Relaxed structures from a DFT study of the etch step NF3(g) → F (on 3 Cu) + NF2 (on 1 Cu) (NF3 breaking its N-F bond) on bare Cu(111)

They can include metastable forms and reference structures, such as a clean host or a free molecule. Learned potentials proposed many of the starting structures, and made any amorphous part.

A slab (Cu64F3N), relaxed in r2SCAN+rVV10 with the first 32 atoms held:
68
Lattice="10.07 0 0 -5.035 8.7209 0 0 0 22.5" pbc="T T F"
Cu 0 1.454 6
Cu 2.518 1.454 6
Cu 5.035 1.454 6
Cu 7.553 1.454 6
Cu -1.259 3.634 6
Cu 1.259 3.634 6
Cu 3.776 3.634 6
Cu 6.294 3.634 6
Cu -2.517 5.814 6
Cu 0 5.814 6
Cu 2.517 5.814 6
Cu 5.035 5.814 6
Cu -3.776 7.994 6
Cu -1.259 7.994 6
Cu 1.259 7.994 6
Cu 3.776 7.994 6
Cu 1.259 0.727 8.056
Cu 3.776 0.727 8.056
Cu 6.294 0.727 8.056
Cu 8.811 0.727 8.056
Cu 0 2.907 8.056
Cu 2.517 2.907 8.056
Cu 5.035 2.907 8.056
Cu 7.552 2.907 8.056
Cu -1.259 5.087 8.056
Cu 1.259 5.087 8.056
Cu 3.776 5.087 8.056
Cu 6.294 5.087 8.056
Cu -2.518 7.267 8.056
Cu 0 7.267 8.056
Cu 2.518 7.267 8.056
Cu 5.035 7.267 8.056
Cu 2.513 0.002 10.11
Cu 5.023 0.003 10.109
Cu 7.546 0.006 10.096
Cu 10.061 0.005 10.098
Cu 1.248 2.185 10.096
Cu 3.768 2.186 10.098
Cu 6.287 2.185 10.097
Cu 8.803 2.185 10.099
Cu -0.009 4.363 10.097
Cu 2.509 4.365 10.101
Cu 5.027 4.365 10.1
Cu 7.544 4.364 10.097
Cu -1.267 6.55 10.11
Cu 1.251 6.544 10.098
Cu 3.768 6.545 10.1
Cu 6.284 6.545 10.098
Cu -0.012 1.459 12.135
Cu 2.503 1.467 12.127
Cu 5.028 1.467 12.128
Cu 7.542 1.458 12.136
Cu -1.27 3.638 12.135
Cu 1.247 3.639 12.137
Cu 3.765 3.64 12.138
Cu 6.284 3.64 12.138
Cu -2.532 5.814 12.129
Cu -0.006 5.812 12.13
Cu 2.507 5.818 12.138
Cu 5.023 5.818 12.137
Cu -3.794 7.998 12.131
Cu 1.259 7.998 12.126
Cu 3.767 8 12.137
Cu -1.266 8.002 12.173
N -1.209 8.05 14.774
F 4.466 0.399 15.362
F -0.592 6.977 15.382
F -2.438 8.069 15.397
